Relaxed surfaces of YNi2Si2 (I4/mmm)

Miller indices refer to the conventional cell with roughly a = 3.9 Å, c = 9.5 Å. A slab's termination, or an adsorbate's site, needn't be the most stable one. Unless it was free, the lattice is the bulk crystal's, which may come from another functional.

A (103) slab (8 Ni, 8 Si and 4 Y atoms), relaxed in r2SCAN:
20
Lattice="3.9462 0 0 -1.9731 7.5894 0 0 0 23.9441" pbc="T T F"
Ni 1.973 1.36 7.961
Si 0 6.726 8.003
Y 1.973 4.536 8.332
Si 0 2.263 8.431
Ni 1.973 7.519 8.841
Ni 0 5.99 10.148
Si 0 3.706 10.427
Y 1.973 1.442 10.74
Si 1.973 6.713 11.024
Ni 1.973 4.441 11.342
Ni 0 2.939 12.602
Si 0 0.667 12.92
Y 0 5.938 13.204
Si 1.973 3.674 13.517
Ni 1.973 1.389 13.796
Ni 1.973 7.45 15.103
Si 1.973 5.116 15.513
Y 0 2.844 15.612
Si 1.973 0.653 15.941
Ni 0 6.019 15.984

A (103) slab with H added as an adsorbate (1 H, 16 Ni, 16 Si and 8 Y atoms), relaxed in r2SCAN with the first 20 atoms held:
41
Lattice="1.9731 7.5894 0 -7.8923 0 0 0 0 23.9441" pbc="T T F"
Ni -5.919 1.36 6.711
Ni -1.973 1.36 6.711
Si -3.946 6.726 6.753
Si 0 6.726 6.753
Y -5.919 4.536 7.082
Y -1.973 4.536 7.082
Si -3.946 2.263 7.181
Si 0 2.263 7.181
Ni -5.919 7.519 7.591
Ni -1.973 7.519 7.591
Ni -3.946 5.99 8.898
Ni 0 5.99 8.898
Si -3.946 3.706 9.177
Si 0 3.706 9.177
Y -5.919 1.442 9.49
Y -1.973 1.442 9.49
Si -5.919 6.713 9.774
Si -1.973 6.713 9.774
Ni -5.919 4.441 10.092
Ni -1.973 4.441 10.092
Ni -3.942 2.945 11.359
Ni -0.004 2.945 11.356
Si -3.945 0.668 11.664
Si -0.003 0.669 11.666
Y -3.947 5.93 11.953
Y 0 5.946 11.963
Si -5.921 3.663 12.273
Si -1.971 3.671 12.271
Ni -5.918 1.382 12.532
Ni -1.975 1.391 12.555
Ni -5.919 7.478 13.86
Ni -1.977 7.468 13.858
Si -5.92 5.147 14.239
Si -1.976 5.129 14.253
Y -3.961 2.87 14.383
Y 0.013 2.861 14.383
Si -5.92 0.653 14.649
Si -1.978 0.672 14.704
Ni -0.003 6.032 14.733
Ni -3.946 6.031 14.772
H -5.919 1.978 15.599

A (103) slab with H added as an adsorbate (1 H, 16 Ni, 16 Si and 8 Y atoms), relaxed in r2SCAN with the first 20 atoms held:
41
Lattice="1.9731 7.5894 0 -7.8923 0 0 0 0 23.9441" pbc="T T F"
Ni -5.919 1.36 6.711
Ni -1.973 1.36 6.711
Si -3.946 6.726 6.753
Si 0 6.726 6.753
Y -5.919 4.536 7.082
Y -1.973 4.536 7.082
Si -3.946 2.263 7.181
Si 0 2.263 7.181
Ni -5.919 7.519 7.591
Ni -1.973 7.519 7.591
Ni -3.946 5.99 8.898
Ni 0 5.99 8.898
Si -3.946 3.706 9.177
Si 0 3.706 9.177
Y -5.919 1.442 9.49
Y -1.973 1.442 9.49
Si -5.919 6.713 9.774
Si -1.973 6.713 9.774
Ni -5.919 4.441 10.092
Ni -1.973 4.441 10.092
Ni -3.94 2.937 11.343
Ni -0.007 2.927 11.351
Si -3.949 0.668 11.667
Si 0.001 0.661 11.682
Y -3.939 5.923 11.954
Y -0.007 5.924 11.957
Si -5.92 3.66 12.244
Si -1.973 3.659 12.27
Ni -5.916 1.387 12.558
Ni -1.978 1.376 12.552
Ni -1.972 7.488 13.849
Ni -5.922 7.501 13.869
Si -1.971 5.133 14.249
Si -5.921 5.157 14.267
Y -3.971 2.876 14.386
Y 0.023 2.88 14.389
Si -5.918 0.676 14.707
Si -1.977 0.705 14.717
Ni -3.937 6.047 14.683
Ni -0.007 6.063 14.683
H -5.919 3.762 15.197

A (103) slab with N added as an adsorbate (1 N, 16 Ni, 16 Si and 8 Y atoms), relaxed in r2SCAN with the first 20 atoms held:
41
Lattice="1.9731 7.5894 0 -7.8923 0 0 0 0 23.9441" pbc="T T F"
Ni -5.919 1.36 6.711
Ni -1.973 1.36 6.711
Si -3.946 6.726 6.753
Si 0 6.726 6.753
Y -5.919 4.536 7.082
Y -1.973 4.536 7.082
Si -3.946 2.263 7.181
Si 0 2.263 7.181
Ni -5.919 7.519 7.591
Ni -1.973 7.519 7.591
Ni -3.946 5.99 8.898
Ni 0 5.99 8.898
Si -3.946 3.706 9.177
Si 0 3.706 9.177
Y -5.919 1.442 9.49
Y -1.973 1.442 9.49
Si -5.919 6.713 9.774
Si -1.973 6.713 9.774
Ni -5.919 4.441 10.092
Ni -1.973 4.441 10.092
Ni -3.945 2.933 11.386
Ni -0.001 2.934 11.395
Si -3.959 0.668 11.644
Si 0.01 0.665 11.658
Y -3.957 5.944 11.94
Y 0.009 5.937 11.941
Si -5.914 3.684 12.296
Si -1.977 3.688 12.253
Ni -5.921 1.415 12.534
Ni -1.974 1.371 12.493
Ni -5.918 7.463 13.82
Ni -1.982 7.508 13.804
Si -1.981 5.243 14.141
Si -5.91 5.147 14.255
Y -3.828 2.89 14.564
Y -0.118 2.905 14.56
Si -1.973 0.639 14.691
Si -5.928 0.681 14.659
Ni -0.003 6.027 14.738
Ni -3.944 6.052 14.739
N -1.966 2.118 15.497
